Relaxed point defects in RhNa2Br5I14Y14O14 (P-1)

Each is one defect in a periodic cell, named by the atoms that it adds and removes. Nearby atoms may have rearranged, and its site needn't be the most stable one. Unless it was free, the lattice is the bulk crystal's, which may come from another functional.

Ca in place of one Y atom (Br10CaI28Na4O28Rh2Y27, charge -1), loosely relaxed in r2SCAN:
100
Lattice="-7.0432 -12.3732 -0.0018 -7.9706 2.6497 -11.9189 9.6859 2.6492 -11.9186" pbc="T T T"
I -5.337 -7.097 -21.097
I -3.544 -1.735 -20.862
I -0.055 0.029 -20.822
Y -2.618 -7.959 -18.979
Y -7.998 -6.196 -18.982
Y -4.415 -4.378 -19.017
Y -0.909 -2.663 -18.957
Y -2.657 0.872 -18.925
Y 0.828 2.614 -18.916
O -3.578 -6.183 -17.982
O -6.197 -5.314 -17.962
O -7.069 -7.96 -17.88
O -0.952 -7.1 -17.864
O -0.054 -4.375 -17.864
O -2.696 -3.525 -17.901
O -5.326 -2.648 -17.894
O 0.854 -1.754 -17.868
O -1.792 -0.889 -17.858
O -4.443 0.009 -17.863
O -3.554 2.654 -17.874
O 2.605 3.54 -17.885
O 1.724 0.897 -17.796
O -0.905 1.764 -17.792
Y -1.786 -5.307 -16.862
Y 1.738 -3.579 -16.862
Y -5.283 -7.036 -16.846
Y -7.081 -3.554 -16.831
Y -3.551 -1.779 -16.796
Y 3.536 1.777 -16.781
Y -1.826 3.543 -16.783
Y -0.048 -0.047 -16.748
I -7.965 -6.195 -14.997
I 0.858 -6.167 -14.998
I -6.177 -0.912 -14.962
I 2.626 -0.933 -14.969
I -11.487 -7.937 -14.927
I -2.663 -7.937 -14.916
I -4.444 -4.456 -14.946
I -0.965 -2.647 -14.87
I -2.727 0.901 -14.881
I 6.102 0.859 -14.893
I 0.855 2.656 -14.658
Br -7.072 -3.531 -11.973
Br -8.521 -8.853 -11.912
Br 0.276 -8.867 -11.937
Br -5.207 -7.417 -11.933
Br 3.591 -7.42 -11.946
Na -7.67 -6.155 -11.917
Na 1.129 -6.163 -11.935
Br 1.751 -3.543 -11.914
Na -6.467 -0.914 -11.902
Na 2.371 -0.924 -11.906
Br -8.937 0.333 -11.924
Br -0.097 0.334 -11.928
Br -5.63 1.771 -11.915
Br 3.235 1.772 -11.948
Rh 0.879 2.64 -11.905
Rh 9.675 2.65 -11.921
I -6.164 -9.71 -9.19
I -11.485 -7.92 -8.958
I -2.594 -7.936 -8.959
I -4.371 -4.39 -8.957
I 0.881 -6.168 -8.871
I -7.953 -6.098 -8.87
I -0.853 -2.642 -8.89
I -2.698 0.792 -8.918
I 6.147 0.87 -8.911
I -6.212 -0.898 -8.839
I 2.634 -0.888 -8.835
Y -3.495 -10.618 -7.071
Ca -8.854 -8.849 -7.126
Y -5.29 -7.034 -7.092
Y -1.774 -5.297 -7.043
Y -7.074 -3.519 -7.008
Y 1.753 -3.515 -7.002
Y -3.514 -1.776 -7.009
Y -0.042 -0.025 -6.988
O -4.403 -8.842 -6.066
O -1.76 -9.729 -5.973
O -6.997 -7.94 -6.015
O -0.884 -7.08 -5.975
O -3.536 -6.185 -5.982
O -6.17 -5.288 -5.985
O -4.424 -0.012 -5.958
O 1.767 0.887 -5.975
O -7.901 -10.669 -5.907
O -0.007 -4.422 -5.941
O -2.649 -3.549 -5.941
O -5.299 -2.645 -5.946
O 0.864 -1.756 -5.867
O -1.77 -0.907 -5.872
Y -6.169 -9.677 -4.943
Y -2.674 -7.953 -4.922
Y -4.416 -4.431 -4.878
Y 2.675 -0.869 -4.865
Y -2.683 0.92 -4.885
Y -0.915 -2.694 -4.827
I -5.27 -7.095 -3.005
I -1.778 -5.322 -2.98
I -0.011 -0.013 -2.718

Ca in place of one Y atom (Br10CaI28Na4O28Rh2Y27, charge +1), loosely relaxed in r2SCAN:
100
Lattice="-7.0432 -12.3732 -0.0018 -7.9706 2.6497 -11.9189 9.6859 2.6492 -11.9186" pbc="T T T"
I -5.294 -7.057 -21.09
I -3.527 -1.761 -20.846
I -0.064 0.02 -20.82
Y -2.664 -7.992 -19.023
Y -8.039 -6.185 -18.997
Y -4.363 -4.404 -19.017
Y -0.841 -2.543 -19.007
Y -2.672 0.897 -18.944
Y 0.797 2.62 -18.928
O -3.574 -6.203 -17.961
O -6.194 -5.321 -17.998
O -7.119 -7.947 -17.892
O -0.966 -7.095 -17.922
O 0.752 -4.65 -17.875
O -2.457 -3.608 -17.898
O -5.24 -2.687 -17.904
O -1.769 -0.881 -17.884
O -4.419 -0.008 -17.863
O -3.591 2.667 -17.89
O 2.57 3.544 -17.893
O 0.845 -1.772 -17.768
O 1.699 0.898 -17.78
O -0.932 1.779 -17.789
Y -7.067 -3.572 -16.854
Y -5.334 -7.042 -16.848
Y -1.841 -5.46 -16.79
Y -3.501 -1.798 -16.812
Y 3.528 1.797 -16.787
Y -1.875 3.569 -16.797
Y -0.073 0.012 -16.711
Y 1.85 -3.337 -16.472
I -11.499 -7.917 -14.954
I -7.986 -6.159 -15.024
I 0.819 -6.245 -14.964
I -4.409 -4.468 -14.958
I -6.182 -0.961 -14.987
I -2.694 -7.972 -14.92
I -0.895 -2.706 -14.918
I 2.692 -0.771 -14.883
I -2.734 0.864 -14.893
I 6.162 0.913 -14.905
I 0.806 2.676 -14.665
Br 1.767 -3.531 -12.284
Rh -14.981 -9.717 -11.886
Rh -6.217 -9.717 -11.901
Br -8.573 -8.836 -11.858
Br 0.319 -8.847 -11.884
Br -5.244 -7.413 -11.894
Br 3.651 -7.411 -11.903
Na 1.193 -6.155 -11.913
Na -7.702 -6.136 -11.928
Br -7.058 -3.52 -11.928
Na -6.445 -0.903 -11.912
Br -0.15 0.348 -11.922
Br -8.911 0.351 -11.891
Br -5.582 1.784 -11.883
Br 3.18 1.774 -11.906
Na 2.3 -0.909 -11.847
I -6.181 -9.747 -9.177
I -2.766 0.697 -9.009
I -11.427 -7.873 -8.942
I -2.67 -7.929 -8.934
I 0.89 -6.173 -8.87
I -7.905 -6.049 -8.866
I -4.388 -4.382 -8.93
I -0.836 -2.666 -8.92
I 6.134 0.882 -8.906
I -6.271 -0.923 -8.827
I 2.648 -0.898 -8.831
Ca -8.902 -9.091 -7.424
Y -3.58 -10.594 -7.058
Y -5.314 -6.904 -7.107
Y -1.762 -5.291 -7.061
Y -7.081 -3.506 -6.967
Y 1.785 -3.537 -7.009
Y -3.524 -1.783 -7.028
Y -0.037 -0.073 -7.026
O -4.67 -8.77 -6.066
O -7.91 -10.671 -5.98
O -1.86 -9.69 -5.985
O -7.488 -7.784 -5.951
O -0.907 -7.077 -5.976
O -3.563 -6.159 -5.994
O 0.024 -4.439 -5.955
O -2.634 -3.545 -5.954
O -4.436 -0.002 -5.984
O -6.179 -5.27 -5.873
O -5.298 -2.641 -5.93
O 0.878 -1.775 -5.888
O -1.767 -0.907 -5.906
O 1.727 0.878 -5.94
Y -6.257 -9.788 -4.866
Y -2.727 -7.919 -4.93
Y 2.672 -0.895 -4.853
Y -2.687 0.903 -4.914
Y -4.366 -4.38 -4.838
Y -0.896 -2.696 -4.841
I -5.31 -7.103 -2.999
I -1.801 -5.323 -2.992
I 0.046 -0.014 -2.751
